Relaxed structures: V6MnIn

One point defect at a time was put into V6MnIn: V vacancy; In-on-Mn antisite; V-on-In antisite. The perfect cell has 32 atoms. Its lattice was held, and the atoms relaxed.

A neutral V vacancy in V6MnIn (Pm-3), 32-atom cell, relaxed in r2SCAN:
{"group": "Imm2", "cell": {"a": 9.565, "b": 9.565, "c": 9.565}, "sites": [["In", "4d", 0, 0.235, 0.0105], ["In", "4d", 0, 0.2434, 0.4975], ["Mn", "4c", 0.2477, 0.5, 0.7523], ["Mn", "4c", 0.2499, 0, 0.7495], ["V", "2a", 0, 0, 0.3167], ["V", "2a", 0, 0, 0.6295], ["V", "2a", 0, 0, 0.853], ["V", "2b", 0, 0.5, 0.1301], ["V", "2b", 0, 0.5, 0.3704], ["V", "2b", 0, 0.5, 0.6348], ["V", "2b", 0, 0.5, 0.875], ["V", "8e", 0.1294, 0.2494, 0.7533], ["V", "8e", 0.1397, 0.2625, 0.2539], ["V", "8e", 0.244, 0.3841, 0.5036], ["V", "8e", 0.2468, 0.3819, 0.9985]]}

A neutral V vacancy in V6MnIn (Pm-3), 32-atom cell, relaxed in PBEsol:
{"group": "Imm2", "cell": {"a": 9.503, "b": 9.503, "c": 9.503}, "sites": [["In", "4d", 0, 0.2355, 0.0082], ["In", "4d", 0, 0.2465, 0.4995], ["Mn", "4c", 0.2481, 0.5, 0.7515], ["Mn", "4c", 0.2492, 0.5, 0.2476], ["V", "2a", 0, 0, 0.3381], ["V", "2a", 0, 0, 0.6304], ["V", "2a", 0, 0, 0.8539], ["V", "2b", 0, 0.5, 0.1286], ["V", "2b", 0, 0.5, 0.3666], ["V", "2b", 0, 0.5, 0.6367], ["V", "2b", 0, 0.5, 0.8738], ["V", "8e", 0.1318, 0.2497, 0.7527], ["V", "8e", 0.1371, 0.2582, 0.2534], ["V", "8e", 0.2449, 0.3857, 0.5013], ["V", "8e", 0.2479, 0.3817, 0.9986]]}

A neutral V vacancy in V6MnIn (Pm-3), 32-atom cell, relaxed in r2SCAN+rVV10:
{"group": "Imm2", "cell": {"a": 9.539, "b": 9.539, "c": 9.539}, "sites": [["In", "4d", 0, 0.2351, 0.0103], ["In", "4d", 0, 0.2438, 0.4976], ["Mn", "4c", 0.248, 0.5, 0.7521], ["Mn", "4c", 0.2499, 0, 0.7493], ["V", "2a", 0, 0, 0.3186], ["V", "2a", 0, 0, 0.6292], ["V", "2a", 0, 0, 0.8538], ["V", "2b", 0, 0.5, 0.13], ["V", "2b", 0, 0.5, 0.3701], ["V", "2b", 0, 0.5, 0.6349], ["V", "2b", 0, 0.5, 0.875], ["V", "8e", 0.1294, 0.2493, 0.7533], ["V", "8e", 0.1392, 0.2618, 0.2538], ["V", "8e", 0.2442, 0.3841, 0.5034], ["V", "8e", 0.247, 0.3817, 0.9985]]}

A neutral In-on-Mn antisite in V6MnIn (Pm-3), 32-atom cell, relaxed in r2SCAN:
{"group": "Im-3", "cell": {"a": 9.565}, "sites": [["In", "2a", 0, 0, 0], ["In", "8c", 0.25, 0.25, 0.25], ["Mn", "6b", 0, 0, 0.5], ["V", "24g", 0, 0.1175, 0.2674], ["V", "24g", 0, 0.3808, 0.2519]]}

A neutral In-on-Mn antisite in V6MnIn (Pm-3), 32-atom cell, relaxed in PBEsol:
{"group": "Im-3", "cell": {"a": 9.503}, "sites": [["In", "2a", 0, 0, 0], ["In", "8c", 0.25, 0.25, 0.25], ["Mn", "6b", 0, 0, 0.5], ["V", "24g", 0, 0.1174, 0.2666], ["V", "24g", 0, 0.3814, 0.2521]]}

A neutral In-on-Mn antisite in V6MnIn (Pm-3), 32-atom cell, relaxed in r2SCAN+rVV10:
{"group": "Im-3", "cell": {"a": 9.539}, "sites": [["In", "2a", 0, 0, 0], ["In", "8c", 0.25, 0.25, 0.25], ["Mn", "6b", 0, 0, 0.5], ["V", "24g", 0, 0.1177, 0.2669], ["V", "24g", 0, 0.3808, 0.2519]]}

A neutral V-on-In antisite in V6MnIn (Pm-3), 32-atom cell, relaxed in r2SCAN:
{"group": "Im-3", "cell": {"a": 9.565}, "sites": [["In", "6b", 0, 0, 0.5], ["Mn", "8c", 0.25, 0.25, 0.25], ["V", "2a", 0, 0, 0], ["V", "24g", 0, 0.2415, 0.1293], ["V", "24g", 0, 0.2495, 0.3665]]}

A neutral V-on-In antisite in V6MnIn (Pm-3), 32-atom cell, relaxed in PBEsol:
{"group": "Im-3", "cell": {"a": 9.503}, "sites": [["In", "6b", 0, 0, 0.5], ["Mn", "8c", 0.25, 0.25, 0.25], ["V", "2a", 0, 0, 0], ["V", "24g", 0, 0.2418, 0.1296], ["V", "24g", 0, 0.2496, 0.3662]]}

A neutral V-on-In antisite in V6MnIn (Pm-3), 32-atom cell, relaxed in r2SCAN+rVV10:
{"group": "Im-3", "cell": {"a": 9.539}, "sites": [["In", "6b", 0, 0, 0.5], ["Mn", "8c", 0.25, 0.25, 0.25], ["V", "2a", 0, 0, 0], ["V", "24g", 0, 0.2417, 0.1293], ["V", "24g", 0, 0.2496, 0.3667]]}
